Relaxed structures from a DFT study of Sn at the Σ5 (001) twist grain boundary in bcc Mo

They can include metastable forms and reference structures, such as a clean host or a free molecule. Learned potentials proposed many of the starting structures, and made any amorphous part.

A periodic cell (Mo163Sn), relaxed in r2SCAN with the first 32 atoms held:
164
Lattice="9.9636 0 0 0 9.9636 0 -1.9842 1.9842 26.1971" pbc="T T T"
Mo 8.542 0.077 0
Mo 5.398 1.915 0
Mo 3.56 5.059 0
Mo 0.416 6.897 0
Mo 2.547 2.244 0.391
Mo 6.412 4.729 0.389
Mo 7.529 7.226 0.391
Mo 1.431 9.711 0.389
Mo 3.637 0.346 1.726
Mo 0.344 1.646 1.73
Mo 8.619 5.328 1.726
Mo 5.326 6.629 1.73
Mo 7.367 2.426 1.924
Mo 4.48 3.487 1.946
Mo 1.596 4.55 1.923
Mo 2.384 7.408 1.924
Mo 9.462 8.469 1.946
Mo 6.578 9.532 1.923
Mo 4.986 2.981 24.251
Mo 1.066 5.079 24.274
Mo 3.925 5.868 24.273
Mo 0.004 7.963 24.251
Mo 6.049 10.062 24.274
Mo -1.057 10.85 24.273
Mo 1.845 2.138 24.471
Mo -1.837 3.827 24.467
Mo 6.827 7.12 24.471
Mo 3.145 8.81 24.467
Mo 6.228 4.914 25.808
Mo -1.239 6.03 25.807
Mo 1.246 9.896 25.808
Mo 3.743 11.012 25.807
Mo 8.489 0.497 3.411
Mo 5.459 1.497 3.405
Mo 2.485 2.453 3.395
Mo 9.465 3.488 3.401
Mo 6.48 4.522 3.39
Mo 3.509 5.479 3.409
Mo 0.477 6.478 3.404
Mo 7.468 7.434 3.395
Mo 4.484 8.469 3.401
Mo 1.499 9.504 3.386
Mo 3.487 0.491 4.936
Mo 0.494 1.507 4.942
Mo 8.474 5.472 4.946
Mo 5.48 6.488 4.936
Mo 7.47 2.491 4.978
Mo 4.489 3.491 4.999
Mo 1.501 4.484 4.983
Mo 2.49 7.473 4.991
Mo 9.467 8.47 4.993
Mo 6.479 9.467 4.991
Mo 5.481 1.491 6.538
Mo 2.493 2.496 6.542
Mo -0.496 3.497 6.535
Mo 6.471 4.488 6.53
Mo 3.493 5.478 6.538
Mo 0.498 6.479 6.528
Mo 7.477 7.476 6.545
Mo 4.492 8.468 6.527
Mo 1.497 9.473 6.517
Mo 8.48 0.499 6.55
Mo 0.495 1.501 8.082
Mo 7.482 2.495 8.101
Mo 4.494 3.475 8.144
Mo 1.49 4.482 8.133
Mo 8.464 5.485 8.096
Mo 5.494 6.476 8.077
Mo 2.5 7.47 8.12
Mo -0.501 8.466 8.141
Mo 6.489 9.481 8.136
Mo 3.488 10.473 8.076
Mo 0.473 6.462 9.618
Mo 4.543 8.494 9.619
Mo 1.456 9.493 9.614
Mo 5.476 1.499 9.669
Mo 2.499 2.533 9.7
Mo -0.478 3.482 9.676
Mo 6.467 4.492 9.667
Mo 3.499 5.406 9.664
Mo 7.495 7.521 9.716
Mo 8.451 10.413 9.715
Mo 0.492 1.516 11.142
Mo 5.469 6.465 11.136
Mo 3.38 10.431 11.138
Mo 7.566 2.561 11.166
Mo 8.359 5.414 11.183
Sn 2.599 7.564 11.255
Mo 4.665 3.319 11.387
Mo 1.325 4.666 11.378
Mo -0.261 8.296 11.415
Mo 6.267 9.627 11.389
Mo 2.435 2.757 12.695
Mo 3.55 5.233 12.694
Mo 7.466 7.733 12.673
Mo 8.494 10.207 12.675
Mo -0.43 3.042 13.074
Mo 6.406 4.942 13.108
Mo 4.82 7.888 13.326
Mo 1.242 10.038 13.262
Mo 6.72 2.059 13.482
Mo -0.755 5.893 13.504
Mo 4.188 10.889 13.465
Mo 1.751 6.998 13.668
Mo 4.818 3.127 14.816
Mo 1.142 4.794 14.845
Mo -0.151 8.125 14.838
Mo 6.1 9.822 14.827
Mo 1.925 1.892 15.026
Mo 7.967 3.969 15.045
Mo 6.947 6.879 15.041
Mo 2.988 8.961 15.001
Mo -0.957 11.047 15.033
Mo 4.069 6.035 15.061
Mo 6.931 1.982 16.502
Mo -0.012 2.991 16.525
Mo 2.991 3.97 16.533
Mo 5.994 4.955 16.527
Mo -0.957 5.971 16.514
Mo 1.963 6.96 16.54
Mo 4.976 7.978 16.539
Mo 7.961 8.963 16.52
Mo 0.997 9.939 16.536
Mo 4.017 10.944 16.495
Mo 4.972 2.977 18.049
Mo 1.995 1.976 18.102
Mo 7.969 3.973 18.109
Mo 1.003 4.967 18.059
Mo 3.989 5.971 18.106
Mo 6.976 6.96 18.104
Mo -0.012 7.968 18.054
Mo 2.991 8.958 18.097
Mo 5.988 9.953 18.054
Mo -0.995 10.955 18.093
Mo 6.969 1.985 19.648
Mo -0.001 2.981 19.66
Mo 2.988 3.972 19.659
Mo 5.983 4.969 19.664
Mo -0.994 5.971 19.658
Mo 1.991 6.969 19.654
Mo 4.982 7.965 19.664
Mo 7.971 8.957 19.654
Mo 1 9.951 19.668
Mo 3.985 10.951 19.653
Mo 4.984 2.98 21.2
Mo 0.998 4.977 21.209
Mo 3.987 5.966 21.218
Mo 0.001 7.963 21.203
Mo 5.981 9.96 21.208
Mo -0.994 10.949 21.214
Mo 1.986 1.985 21.256
Mo 7.984 3.974 21.258
Mo 6.968 6.967 21.257
Mo 3.002 8.956 21.257
Mo 6.975 2.005 22.784
Mo 0.003 2.982 22.794
Mo 2.995 3.956 22.791
Mo 6.02 4.979 22.805
Mo -1.031 5.966 22.803
Mo 1.993 6.987 22.784
Mo 4.984 7.965 22.794
Mo 7.977 8.938 22.789
Mo 1.038 9.961 22.806
Mo 3.951 10.947 22.802

A periodic cell (Mo163Sn), relaxed in r2SCAN with the first 32 atoms held:
164
Lattice="9.9636 0 0 0 9.9636 0 -1.9842 1.9842 26.1971" pbc="T T T"
Mo 8.542 0.077 0
Mo 5.398 1.915 0
Mo 3.56 5.059 0
Mo 0.416 6.897 0
Mo 2.547 2.244 0.391
Mo 6.412 4.729 0.389
Mo 7.529 7.226 0.391
Mo 1.431 9.711 0.389
Mo 3.637 0.346 1.726
Mo 0.344 1.646 1.73
Mo 8.619 5.328 1.726
Mo 5.326 6.629 1.73
Mo 7.367 2.426 1.924
Mo 4.48 3.487 1.946
Mo 1.596 4.55 1.923
Mo 2.384 7.408 1.924
Mo 9.462 8.469 1.946
Mo 6.578 9.532 1.923
Mo 4.986 2.981 24.251
Mo 1.066 5.079 24.274
Mo 3.925 5.868 24.273
Mo 0.004 7.963 24.251
Mo 6.049 10.062 24.274
Mo -1.057 10.85 24.273
Mo 1.845 2.138 24.471
Mo -1.837 3.827 24.467
Mo 6.827 7.12 24.471
Mo 3.145 8.81 24.467
Mo 6.228 4.914 25.808
Mo -1.239 6.03 25.807
Mo 1.246 9.896 25.808
Mo 3.743 11.012 25.807
Mo 8.489 0.496 3.411
Mo 5.456 1.498 3.407
Mo 2.482 2.454 3.394
Mo 9.463 3.486 3.402
Mo 6.481 4.525 3.389
Mo 3.508 5.476 3.409
Mo 0.474 6.48 3.406
Mo 7.465 7.438 3.391
Mo 4.481 8.468 3.402
Mo 1.498 9.506 3.39
Mo 3.487 0.491 4.943
Mo 8.467 5.469 4.947
Mo 5.475 6.489 4.938
Mo 0.494 1.505 4.957
Mo 7.469 2.491 4.983
Mo 4.481 3.489 5.001
Mo 1.497 4.484 4.988
Mo 2.487 7.476 4.987
Mo 9.465 8.47 4.995
Mo 6.481 9.465 4.994
Mo 8.47 0.5 6.542
Mo 5.476 1.497 6.549
Mo 2.492 2.489 6.534
Mo -0.493 3.488 6.528
Mo 6.481 4.49 6.533
Mo 3.493 5.471 6.548
Mo 0.493 6.479 6.543
Mo 7.467 7.481 6.54
Mo 4.477 8.47 6.538
Mo 1.488 9.473 6.522
Mo 0.496 1.498 8.128
Mo 7.466 2.498 8.104
Mo 4.491 3.486 8.143
Mo 1.497 4.511 8.135
Mo 8.462 5.485 8.094
Mo 5.478 6.48 8.098
Mo 2.495 7.472 8.1
Mo -0.502 8.445 8.137
Mo 6.469 9.471 8.141
Mo 3.49 10.461 8.095
Mo -0.498 3.539 9.627
Mo 1.493 9.42 9.619
Mo 5.479 1.498 9.684
Mo 2.541 2.559 9.651
Mo 6.457 4.487 9.681
Mo 3.488 5.454 9.699
Mo 0.497 6.479 9.683
Mo 7.471 7.503 9.695
Mo 4.502 8.472 9.686
Mo 8.417 10.398 9.656
Sn 0.5 1.496 11.22
Mo 7.598 2.543 11.171
Mo 8.374 5.426 11.177
Mo 5.48 6.48 11.167
Mo 2.582 7.531 11.175
Mo 3.361 10.415 11.171
Mo 4.653 3.35 11.373
Mo 1.369 4.637 11.371
Mo -0.372 8.318 11.371
Mo 6.308 9.609 11.374
Mo 2.497 2.743 12.726
Mo 3.565 5.247 12.719
Mo 7.395 7.713 12.716
Mo 8.468 10.214 12.729
Mo 4.498 8.106 13.045
Mo 6.46 4.858 13.054
Mo -0.475 3.206 13.183
Mo 1.461 9.766 13.205
Mo 6.717 2.059 13.503
Mo -0.749 5.948 13.498
Mo 1.749 7.013 13.497
Mo 4.248 10.899 13.504
Mo 4.818 3.165 14.822
Mo 1.145 4.821 14.834
Mo -0.144 8.131 14.842
Mo 6.147 9.79 14.817
Mo 1.929 1.884 15.02
Mo 4.063 6.086 15.031
Mo 6.9 6.869 15.029
Mo -0.93 11.069 15.022
Mo 7.952 4 15.073
Mo 3.013 8.956 15.072
Mo 6.936 1.978 16.498
Mo -0.003 3.01 16.518
Mo 2.989 3.987 16.521
Mo 5.977 4.965 16.533
Mo -0.957 5.99 16.505
Mo 1.957 6.964 16.501
Mo 4.988 7.99 16.529
Mo 7.976 8.967 16.521
Mo 1.003 9.945 16.524
Mo 4.028 10.975 16.501
Mo 4.973 2.991 18.047
Mo -0.008 7.975 18.05
Mo 1.996 1.985 18.094
Mo 7.974 3.984 18.111
Mo 1.007 4.978 18.053
Mo 3.99 5.977 18.092
Mo 6.976 6.972 18.099
Mo 2.992 8.965 18.111
Mo 5.991 9.962 18.05
Mo -0.993 10.964 18.087
Mo 6.973 1.993 19.642
Mo 1.992 6.975 19.644
Mo 0.002 2.988 19.655
Mo 2.991 3.98 19.651
Mo 5.984 4.976 19.665
Mo -0.993 5.976 19.653
Mo 4.985 7.972 19.66
Mo 7.976 8.963 19.651
Mo 1.004 9.959 19.661
Mo 3.99 10.958 19.651
Mo 4.986 2.987 21.198
Mo 0.999 4.983 21.206
Mo 3.987 5.971 21.213
Mo 0.004 7.969 21.199
Mo 5.981 9.966 21.206
Mo -0.994 10.953 21.212
Mo 1.987 1.99 21.252
Mo 7.985 3.979 21.259
Mo 6.969 6.973 21.254
Mo 3.004 8.961 21.258
Mo 6.976 2.009 22.781
Mo 0.004 2.984 22.791
Mo 2.996 3.958 22.787
Mo 6.019 4.982 22.804
Mo -1.03 5.968 22.799
Mo 1.994 6.989 22.782
Mo 4.987 7.966 22.793
Mo 7.978 8.941 22.787
Mo 1.038 9.963 22.802
Mo 3.952 10.949 22.799

A periodic cell (Mo163Sn), relaxed in r2SCAN with the first 32 atoms held:
164
Lattice="9.9636 0 0 0 9.9636 0 -1.9842 1.9842 26.1971" pbc="T T T"
Mo 8.542 0.077 0
Mo 5.398 1.915 0
Mo 3.56 5.059 0
Mo 0.416 6.897 0
Mo 2.547 2.244 0.391
Mo 6.412 4.729 0.389
Mo 7.529 7.226 0.391
Mo 1.431 9.711 0.389
Mo 3.637 0.346 1.726
Mo 0.344 1.646 1.73
Mo 8.619 5.328 1.726
Mo 5.326 6.629 1.73
Mo 7.367 2.426 1.924
Mo 4.48 3.487 1.946
Mo 1.596 4.55 1.923
Mo 2.384 7.408 1.924
Mo 9.462 8.469 1.946
Mo 6.578 9.532 1.923
Mo 4.986 2.981 24.251
Mo 1.066 5.079 24.274
Mo 3.925 5.868 24.273
Mo 0.004 7.963 24.251
Mo 6.049 10.062 24.274
Mo -1.057 10.85 24.273
Mo 1.845 2.138 24.471
Mo -1.837 3.827 24.467
Mo 6.827 7.12 24.471
Mo 3.145 8.81 24.467
Mo 6.228 4.914 25.808
Mo -1.239 6.03 25.807
Mo 1.246 9.896 25.808
Mo 3.743 11.012 25.807
Mo 8.488 0.5 3.417
Mo 5.456 1.502 3.409
Mo 2.484 2.457 3.397
Mo 9.463 3.491 3.403
Mo 6.478 4.527 3.393
Mo 3.506 5.482 3.413
Mo 0.474 6.484 3.41
Mo 7.464 7.441 3.395
Mo 4.481 8.474 3.408
Mo 1.499 9.509 3.39
Mo 3.487 0.498 4.942
Mo 0.495 1.515 4.938
Mo 8.469 5.48 4.934
Mo 5.476 6.496 4.939
Mo 7.467 2.501 4.978
Mo 4.483 3.496 4.993
Mo 1.499 4.492 4.983
Mo 2.487 7.483 4.978
Mo 9.465 8.479 4.992
Mo 6.479 9.475 4.987
Mo 5.477 1.508 6.544
Mo 2.491 2.503 6.549
Mo 9.467 3.496 6.532
Mo 6.469 4.502 6.535
Mo 3.488 5.491 6.545
Mo 0.491 6.489 6.54
Mo 7.47 7.487 6.537
Mo 4.487 8.483 6.544
Mo 1.493 9.483 6.529
Mo 8.473 0.505 6.555
Mo 0.495 1.518 8.087
Mo 7.478 2.509 8.099
Mo 4.482 3.497 8.135
Mo 1.496 4.512 8.131
Mo 8.467 5.501 8.087
Mo 5.476 6.492 8.093
Mo 2.496 7.496 8.101
Mo -0.502 8.485 8.134
Mo 6.468 9.49 8.143
Mo 3.481 10.48 8.098
Mo 5.492 1.517 9.675
Mo 2.49 2.554 9.694
Mo -0.495 3.51 9.657
Mo 6.455 4.512 9.667
Mo 3.489 5.483 9.676
Mo 0.492 6.513 9.653
Mo 7.477 7.53 9.68
Mo 4.505 8.493 9.686
Mo 1.466 9.486 9.664
Mo 8.461 10.442 9.694
Mo 0.476 1.493 11.132
Mo 7.569 2.576 11.165
Mo 8.371 5.438 11.162
Mo 5.484 6.503 11.166
Mo 2.584 7.568 11.174
Mo 3.386 10.424 11.17
Mo 4.656 3.355 11.304
Mo 1.301 4.735 11.3
Mo -0.357 8.33 11.365
Mo 6.348 9.625 11.374
Mo 3.608 5.299 12.672
Mo 7.418 7.705 12.71
Mo 8.546 10.229 12.723
Sn 2.39 2.757 12.756
Mo -0.527 3.153 13.014
Mo 6.451 4.857 13.088
Mo 4.521 8.099 13.068
Mo 1.466 9.86 13.098
Mo 6.72 2.034 13.48
Mo -0.736 5.906 13.496
Mo 1.742 7.011 13.495
Mo 4.278 10.825 13.516
Mo -0.146 8.118 14.816
Mo 6.164 9.767 14.823
Mo 4.853 3.106 14.861
Mo 1.139 4.805 14.859
Mo 4.055 6.05 15.008
Mo 6.916 6.844 15.022
Mo -0.93 11.035 15.036
Mo 7.967 3.96 15.052
Mo 2.997 8.931 15.062
Mo 1.936 1.83 15.168
Mo 6.935 1.962 16.496
Mo 0.001 2.982 16.528
Mo 2.999 3.963 16.531
Mo 5.982 4.938 16.523
Mo -0.949 5.957 16.497
Mo 1.957 6.932 16.497
Mo 4.987 7.958 16.517
Mo 7.987 8.941 16.528
Mo 1.004 9.906 16.548
Mo 4.027 10.937 16.524
Mo -0.01 7.939 18.049
Mo 1.996 1.957 18.132
Mo 4.976 2.967 18.063
Mo 7.973 3.96 18.108
Mo 1.007 4.951 18.063
Mo 3.99 5.953 18.087
Mo 6.979 6.943 18.096
Mo 2.996 8.935 18.115
Mo 5.995 9.935 18.05
Mo -0.991 10.938 18.099
Mo 6.974 1.972 19.646
Mo 1.996 6.954 19.647
Mo 0.002 2.971 19.663
Mo 2.995 3.96 19.655
Mo 5.988 4.958 19.661
Mo -0.992 5.958 19.651
Mo 4.989 7.949 19.656
Mo 7.974 8.941 19.655
Mo 1.002 9.935 19.669
Mo 3.99 10.935 19.662
Mo 4.987 2.971 21.204
Mo 1 4.969 21.21
Mo 3.988 5.957 21.215
Mo 0.005 7.952 21.201
Mo 5.983 9.949 21.209
Mo -0.994 10.938 21.217
Mo 1.987 1.976 21.265
Mo 7.985 3.965 21.259
Mo 6.97 6.958 21.253
Mo 3.006 8.946 21.261
Mo 6.976 2.001 22.783
Mo 0.004 2.977 22.796
Mo 2.997 3.953 22.789
Mo 6.022 4.974 22.803
Mo -1.029 5.961 22.799
Mo 1.995 6.983 22.783
Mo 4.986 7.958 22.791
Mo 7.978 8.934 22.787
Mo 1.039 9.955 22.805
Mo 3.953 10.942 22.803

A periodic cell (Mo163Sn), relaxed in r2SCAN with the first 32 atoms held:
164
Lattice="9.9636 0 0 0 9.9636 0 -1.9842 1.9842 26.1971" pbc="T T T"
Mo 8.542 0.077 0
Mo 5.398 1.915 0
Mo 3.56 5.059 0
Mo 0.416 6.897 0
Mo 2.547 2.244 0.391
Mo 6.412 4.729 0.389
Mo 7.529 7.226 0.391
Mo 1.431 9.711 0.389
Mo 3.637 0.346 1.726
Mo 0.344 1.646 1.73
Mo 8.619 5.328 1.726
Mo 5.326 6.629 1.73
Mo 7.367 2.426 1.924
Mo 4.48 3.487 1.946
Mo 1.596 4.55 1.923
Mo 2.384 7.408 1.924
Mo 9.462 8.469 1.946
Mo 6.578 9.532 1.923
Mo 4.986 2.981 24.251
Mo 1.066 5.079 24.274
Mo 3.925 5.868 24.273
Mo 0.004 7.963 24.251
Mo 6.049 10.062 24.274
Mo -1.057 10.85 24.273
Mo 1.845 2.138 24.471
Mo -1.837 3.827 24.467
Mo 6.827 7.12 24.471
Mo 3.145 8.81 24.467
Mo 6.228 4.914 25.808
Mo -1.239 6.03 25.807
Mo 1.246 9.896 25.808
Mo 3.743 11.012 25.807
Mo 8.489 0.489 3.413
Mo 5.456 1.491 3.409
Mo 2.483 2.446 3.395
Mo 9.464 3.481 3.406
Mo 6.48 4.516 3.39
Mo 3.506 5.472 3.415
Mo 0.474 6.474 3.409
Mo 7.466 7.429 3.398
Mo 4.48 8.462 3.403
Mo 1.498 9.496 3.395
Mo 3.486 0.477 4.938
Mo 0.494 1.494 4.939
Mo 8.47 5.458 4.938
Mo 5.475 6.476 4.938
Mo 7.468 2.478 4.975
Mo 4.484 3.477 4.991
Mo 1.499 4.472 4.985
Mo 2.486 7.46 4.982
Mo 9.467 8.457 4.995
Mo 6.479 9.453 4.983
Mo 5.478 1.479 6.54
Mo 2.491 2.474 6.538
Mo -0.494 3.47 6.54
Mo 6.473 4.474 6.527
Mo 0.494 6.461 6.545
Mo 7.471 7.459 6.548
Mo 4.483 8.452 6.533
Mo 1.489 9.453 6.539
Mo 8.472 10.441 6.545
Mo 3.488 5.461 6.556
Mo 0.496 1.477 8.092
Mo 7.471 2.467 8.093
Mo 4.481 3.455 8.134
Mo 1.496 4.469 8.133
Mo 8.461 5.46 8.092
Mo 5.478 6.452 8.086
Mo 2.494 7.45 8.106
Mo -0.491 8.441 8.145
Mo 6.48 9.445 8.132
Mo 3.479 10.436 8.094
Mo 5.486 1.453 9.651
Mo 2.488 2.482 9.672
Mo -0.476 3.455 9.671
Mo 6.473 4.457 9.651
Mo 3.488 5.412 9.698
Mo 0.487 6.45 9.675
Mo 7.481 7.487 9.69
Mo 4.513 8.444 9.669
Mo 1.473 9.438 9.68
Mo 8.464 10.399 9.684
Mo 5.504 6.474 11.131
Mo 0.494 1.464 11.164
Mo 7.569 2.525 11.159
Mo 8.372 5.388 11.165
Mo 2.594 7.508 11.169
Mo 3.392 10.362 11.177
Mo 4.681 3.225 11.301
Mo 1.324 4.611 11.309
Mo -0.368 8.304 11.37
Mo 6.335 9.601 11.37
Mo 2.37 2.667 12.671
Mo 7.4 7.7 12.719
Mo 8.526 10.223 12.715
Sn 3.593 5.207 12.754
Mo 6.508 4.814 13.015
Mo -0.471 3.11 13.079
Mo 4.522 8.064 13.101
Mo 1.455 9.837 13.077
Mo 6.72 2.061 13.494
Mo -0.737 5.932 13.481
Mo 1.704 7.104 13.511
Mo 4.242 10.918 13.496
Mo -0.177 8.157 14.828
Mo 6.133 9.808 14.81
Mo 4.846 3.159 14.862
Mo 1.133 4.856 14.855
Mo 1.93 1.912 15.007
Mo 6.916 6.892 15.036
Mo -0.931 11.083 15.023
Mo 7.981 4.004 15.052
Mo 2.99 8.997 15.06
Mo 4.047 6.134 15.166
Mo 6.934 2.005 16.493
Mo 0.003 3.026 16.518
Mo 2.988 3.998 16.531
Mo 5.984 4.981 16.532
Mo -0.951 5.999 16.499
Mo 1.958 6.989 16.519
Mo 4.981 8.019 16.543
Mo 7.963 8.985 16.527
Mo 0.999 9.968 16.522
Mo 4.028 10.993 16.5
Mo -0.011 7.992 18.047
Mo 1.997 2.006 18.094
Mo 4.978 3.012 18.059
Mo 7.976 3.999 18.107
Mo 1.008 4.997 18.065
Mo 3.991 6.001 18.125
Mo 6.977 6.984 18.106
Mo 2.99 8.988 18.114
Mo 5.995 9.987 18.051
Mo -0.992 10.981 18.087
Mo 6.975 2.004 19.641
Mo 0.001 3.002 19.655
Mo 2.993 3.994 19.655
Mo 5.988 4.988 19.668
Mo -0.991 5.991 19.654
Mo 1.992 6.991 19.652
Mo 4.987 7.988 19.664
Mo 7.977 8.976 19.654
Mo 1.001 9.976 19.662
Mo 3.987 10.972 19.655
Mo 4.986 2.997 21.202
Mo 1 4.995 21.211
Mo 3.99 5.982 21.226
Mo 0.004 7.98 21.201
Mo 5.982 9.977 21.209
Mo -0.993 10.963 21.212
Mo 1.988 2 21.254
Mo 7.987 3.988 21.259
Mo 6.97 6.982 21.257
Mo 3.003 8.971 21.262
Mo 6.976 2.012 22.781
Mo 0.004 2.989 22.791
Mo 2.996 3.962 22.789
Mo 6.02 4.987 22.806
Mo -1.03 5.972 22.799
Mo 1.994 6.995 22.785
Mo 4.987 7.972 22.794
Mo 7.979 8.944 22.786
Mo 1.037 9.969 22.802
Mo 3.951 10.955 22.801

A slab (Mo163Sn), relaxed in r2SCAN with the first 32 atoms held:
164
Lattice="9.9636 0 0 0 9.9636 0 0 0 38.3" pbc="T T F"
Mo 6.091 0.108 15.738
Mo 8.925 0.887 15.743
Mo 5.013 2.987 15.703
Mo 1.109 5.09 15.738
Mo 3.943 5.869 15.743
Mo 0.031 7.969 15.703
Mo 1.841 2.189 15.95
Mo 8.189 3.787 15.952
Mo 6.823 7.171 15.95
Mo 3.207 8.769 15.952
Mo 3.747 1.057 17.239
Mo 6.282 4.921 17.241
Mo 8.729 6.039 17.239
Mo 1.3 9.903 17.241
Mo 6.525 2.136 17.725
Mo 3.495 3.86 17.706
Mo 1.543 7.118 17.725
Mo 8.477 8.842 17.706
Mo 9.441 1.721 18.032
Mo 0.591 4.265 18.031
Mo 4.458 6.703 18.032
Mo 5.572 9.247 18.031
Mo 1.653 2.368 19.405
Mo 8.374 3.621 19.4
Mo 6.635 7.35 19.405
Mo 3.392 8.603 19.4
Mo 7.506 0.505 19.589
Mo 4.61 1.551 19.585
Mo 5.417 4.436 19.588
Mo 2.524 5.487 19.589
Mo 9.592 6.533 19.585
Mo 0.435 9.418 19.588
Sn 6.007 9.925 6.055
Mo 8.903 0.956 6.54
Mo 2.007 2.177 6.537
Mo 5.06 2.857 6.535
Mo 8.128 4.238 6.497
Mo 0.868 4.816 6.502
Mo 6.962 6.842 6.535
Mo 0.151 7.968 6.549
Mo 4.034 6.008 6.562
Mo 3.026 8.98 6.555
Mo 1.031 0.007 7.888
Mo 4.005 1.014 7.936
Mo 7.013 1.997 7.942
Mo 0.025 2.964 7.941
Mo 3.039 4.003 7.918
Mo 5.995 4.973 7.912
Mo 2.034 6.986 7.918
Mo 4.997 7.938 7.934
Mo 8.048 8.963 7.916
Mo 9.013 6.011 7.968
Mo 8.001 3.99 9.541
Mo 1.036 4.988 9.549
Mo 6.011 9.959 9.483
Mo 9.001 0.986 9.554
Mo 2.024 1.993 9.557
Mo 5.014 2.987 9.551
Mo 4.023 5.971 9.571
Mo 7.008 6.979 9.566
Mo 0.05 7.987 9.557
Mo 3.028 8.969 9.567
Mo 1.037 0.006 11.097
Mo 4.024 0.996 11.099
Mo 7.009 1.986 11.086
Mo 0.025 2.99 11.097
Mo 3.027 3.977 11.093
Mo 6.019 4.977 11.101
Mo 8.999 5.993 11.116
Mo 2.031 6.979 11.096
Mo 5.016 7.971 11.094
Mo 8.005 8.966 11.085
Mo 6.012 0.012 12.651
Mo 9.004 0.987 12.679
Mo 2.019 1.999 12.719
Mo 5.015 2.991 12.667
Mo 8.017 3.979 12.714
Mo 1.029 4.994 12.676
Mo 4.023 5.973 12.681
Mo 6.998 6.978 12.724
Mo 0.032 7.975 12.666
Mo 3.034 8.964 12.726
Mo 7.007 2.012 14.224
Mo 0.035 2.992 14.222
Mo 3.026 3.964 14.228
Mo 2.025 6.995 14.229
Mo 5.017 7.974 14.223
Mo 8.008 8.948 14.225
Mo 1.071 0.01 14.257
Mo 3.981 0.988 14.256
Mo 6.054 4.99 14.255
Mo 8.958 5.969 14.26
Mo 2.523 0.504 21.052
Mo 9.501 1.537 21.055
Mo 6.527 2.494 21.066
Mo 3.499 3.496 21.064
Mo 0.528 4.455 21.055
Mo 7.504 5.486 21.051
Mo 4.519 6.518 21.054
Mo 1.545 7.476 21.066
Mo 8.481 8.478 21.064
Mo 5.51 9.437 21.054
Mo 1.528 2.488 22.621
Mo 8.499 3.503 22.622
Mo 6.51 7.47 22.621
Mo 3.518 8.485 22.622
Mo 7.503 0.505 22.658
Mo 4.517 1.502 22.658
Mo 5.509 4.49 22.658
Mo 2.521 5.486 22.658
Mo 9.499 6.484 22.658
Mo 0.527 9.472 22.658
Mo 2.521 0.503 24.197
Mo 9.496 1.506 24.197
Mo 6.511 2.498 24.196
Mo 3.518 3.491 24.203
Mo 0.531 4.49 24.196
Mo 7.503 5.485 24.197
Mo 4.514 6.488 24.197
Mo 1.529 7.48 24.196
Mo 8.499 8.473 24.203
Mo 5.513 9.471 24.196
Mo 7.502 0.508 25.804
Mo 4.522 1.503 25.803
Mo 1.528 2.497 25.782
Mo 8.497 3.492 25.796
Mo 5.511 4.489 25.802
Mo 2.52 5.49 25.804
Mo 9.504 6.485 25.803
Mo 6.51 7.479 25.782
Mo 3.515 8.474 25.795
Mo 0.53 9.47 25.803
Mo 2.521 0.495 27.344
Mo 9.487 1.502 27.342
Mo 6.509 2.498 27.317
Mo 3.529 3.493 27.345
Mo 0.53 4.501 27.341
Mo 7.503 5.477 27.344
Mo 4.505 6.484 27.342
Mo 1.527 7.479 27.317
Mo 8.511 8.475 27.345
Mo 5.512 9.483 27.341
Mo 1.526 2.496 28.9
Mo 6.507 7.478 28.9
Mo 7.484 0.514 28.982
Mo 4.525 1.522 28.984
Mo 8.492 3.475 28.983
Mo 5.531 4.481 28.982
Mo 2.502 5.496 28.982
Mo 9.507 6.504 28.984
Mo 3.51 8.457 28.983
Mo 0.549 9.463 28.982
Mo 6.51 2.499 30.324
Mo 1.528 7.481 30.324
Mo 2.535 0.636 30.422
Mo 9.626 1.488 30.421
Mo 3.388 3.509 30.424
Mo 0.515 4.362 30.42
Mo 7.517 5.617 30.422
Mo 4.644 6.47 30.421
Mo 8.37 8.491 30.424
Mo 5.497 9.344 30.42
Mo 1.525 2.5 31.806
Mo 6.507 7.482 31.806
